Relaxed structures: β-Al0.25Ga1.75O3/β-Ga2O3 on β-AlIn0.5Ga0.5O3(010)

Each layer is strained to the substrate's lattice, and an alloy is one ordered cell. In a superlattice, the layers' middles were held while the interfaces relaxed.

Bulk beta-Al0.25Ga1.75O3, strained in its (010) plane (Al0.25Ga1.75O3), relaxed in r2SCAN:
{"group": "Pm", "cell": {"a": 5.819, "b": 2.993, "c": 12.395, "beta": 102.96}, "sites": [["Al", "1a", 0.683, 0, 0.3414], ["Ga", "1a", 0.2056, 0, 0.9111], ["Ga", "1a", 0.3138, 0, 0.6563], ["Ga", "1a", 0.7988, 0, 0.0924], ["Ga", "1b", 0.1991, 0.5, 0.4067], ["Ga", "1b", 0.3212, 0.5, 0.1613], ["Ga", "1b", 0.6838, 0.5, 0.8412], ["Ga", "1b", 0.792, 0.5, 0.5854], ["O", "1a", 0.1116, 0, 0.1663], ["O", "1a", 0.2541, 0, 0.4947], ["O", "1a", 0.4342, 0, 0.8256], ["O", "1a", 0.5726, 0, 0.1795], ["O", "1a", 0.7388, 0, 0.497], ["O", "1a", 0.8931, 0, 0.838], ["O", "1b", 0.1041, 0.5, 0.6606], ["O", "1b", 0.2603, 0.5, 0.9993], ["O", "1b", 0.4422, 0.5, 0.3281], ["O", "1b", 0.5647, 0.5, 0.6721], ["O", "1b", 0.7444, 0.5, 0.0045], ["O", "1b", 0.8823, 0.5, 0.3385]]}

A superlattice of the two layers (4 Al, 52 Ga and 84 O atoms), relaxed in r2SCAN:
140
Lattice="5.819 0 0 -2.7792 12.0794 0 0 0 21.0518" pbc="T T T"
Al 3.018 4.123 0.012
O 0.107 5.992 -0.002
O 4.317 0.052 1.49
Ga 1.419 1.941 1.489
O 1.657 3.964 1.494
O 4.191 4.095 1.5
Ga 0.026 4.918 1.492
Ga 2.981 7.072 1.492
O -1.232 7.983 1.492
O 1.418 8.122 1.492
Ga 1.642 10.162 1.491
O -1.263 12.064 1.489
Ga 4.391 1.113 2.989
O 0.189 2.004 2.989
O 2.833 2.167 2.99
Al 3.025 4.124 2.995
O 0.103 5.977 2.992
O 2.916 6.006 2.991
Ga 0.001 7.93 2.991
O 0.232 9.973 2.992
O 2.866 10.124 2.991
Ga -1.336 11.006 2.991
O 4.319 0.054 4.49
Ga 1.421 1.948 4.49
O 1.661 3.963 4.49
O 4.193 4.089 4.49
Ga 0.029 4.912 4.49
Ga 2.982 7.071 4.49
O -1.23 7.98 4.49
O 1.418 8.118 4.49
Ga 1.641 10.161 4.49
O -1.262 12.071 4.49
Ga 4.391 1.116 5.987
O 0.187 2.009 5.987
O 2.833 2.168 5.987
Al 3.026 4.124 5.987
O 0.104 5.976 5.987
O 2.918 6.004 5.987
Ga 0.002 7.928 5.987
O 0.232 9.973 5.987
O 2.868 10.122 5.987
Ga -1.336 11.006 5.987
O 4.319 0.053 7.483
Ga 1.419 1.941 7.486
O 1.66 3.964 7.482
O 4.193 4.093 7.477
Ga 0.028 4.916 7.485
Ga 2.981 7.073 7.483
O -1.231 7.984 7.483
O 1.419 8.121 7.483
Ga 1.642 10.163 7.484
O -1.263 12.065 7.486
Ga 4.386 1.11 8.985
O 0.187 1.989 8.982
O 2.83 2.16 8.978
Al 3.018 4.123 8.961
O 0.109 5.992 8.975
O 2.918 6.012 8.986
Ga 0.003 7.94 8.979
O 0.232 9.975 8.981
O 2.866 10.118 8.985
Ga -1.338 11.002 8.985
O 1.643 3.951 10.435
O 4.222 4.082 10.42
O 4.318 0.045 10.483
Ga 1.409 1.933 10.485
Ga 0.039 4.933 10.474
Ga 2.987 7.096 10.473
O -1.221 7.993 10.483
O 1.418 8.129 10.483
Ga 1.643 10.161 10.487
O -1.269 12.057 10.489
Ga 4.388 1.089 11.993
O 0.179 1.987 11.989
O 2.811 2.108 11.987
Ga 3.043 4.124 11.97
O 0.108 5.986 11.983
O 2.925 6.068 11.994
Ga 0.006 7.944 11.987
O 0.234 9.977 11.988
O 2.865 10.116 11.993
Ga -1.339 11 11.993
O 4.317 0.038 13.498
Ga 1.398 1.924 13.501
O 1.626 3.939 13.496
O 4.253 4.067 13.493
Ga 0.05 4.951 13.5
Ga 2.992 7.121 13.498
O -1.211 8.004 13.498
O 1.416 8.137 13.497
Ga 1.643 10.16 13.499
O -1.275 12.048 13.501
Ga 4.382 1.083 15.009
O 0.177 1.968 15.009
O 2.806 2.1 15.009
Ga 3.033 4.123 15.009
O 0.113 6.003 15.009
O 2.926 6.077 15.009
Ga 0.007 7.957 15.009
O 0.234 9.979 15.009
O 2.863 10.111 15.009
Ga -1.342 10.996 15.009
O 4.316 0.037 16.52
Ga 1.397 1.917 16.52
O 1.623 3.94 16.52
O 4.252 4.071 16.52
Ga 0.048 4.956 16.52
Ga 2.992 7.123 16.52
O -1.212 8.008 16.52
O 1.416 8.14 16.52
Ga 1.643 10.162 16.52
O -1.276 12.042 16.52
Ga 4.386 1.086 18.028
O 0.178 1.983 18.032
O 2.81 2.108 18.033
Ga 3.041 4.124 18.047
O 0.106 5.988 18.039
O 2.923 6.07 18.025
Ga 0.004 7.946 18.034
O 0.233 9.976 18.034
O 2.862 10.116 18.029
Ga -1.34 10.998 18.031
O 4.316 0.045 19.54
Ga 1.407 1.934 19.538
Ga 0.037 4.935 19.55
Ga 2.986 7.094 19.549
O -1.222 7.993 19.54
O 1.417 8.128 19.54
Ga 1.642 10.16 19.537
O -1.269 12.056 19.535
O 1.641 3.951 19.587
O 4.22 4.084 19.601
Ga 4.385 1.108 21.039
O 0.187 1.986 21.043
O 2.829 2.161 21.046
O 2.916 6.012 21.039
Ga 0.001 7.94 21.046
O 0.231 9.975 21.044
O 2.865 10.118 21.04
Ga -1.339 11.003 21.04
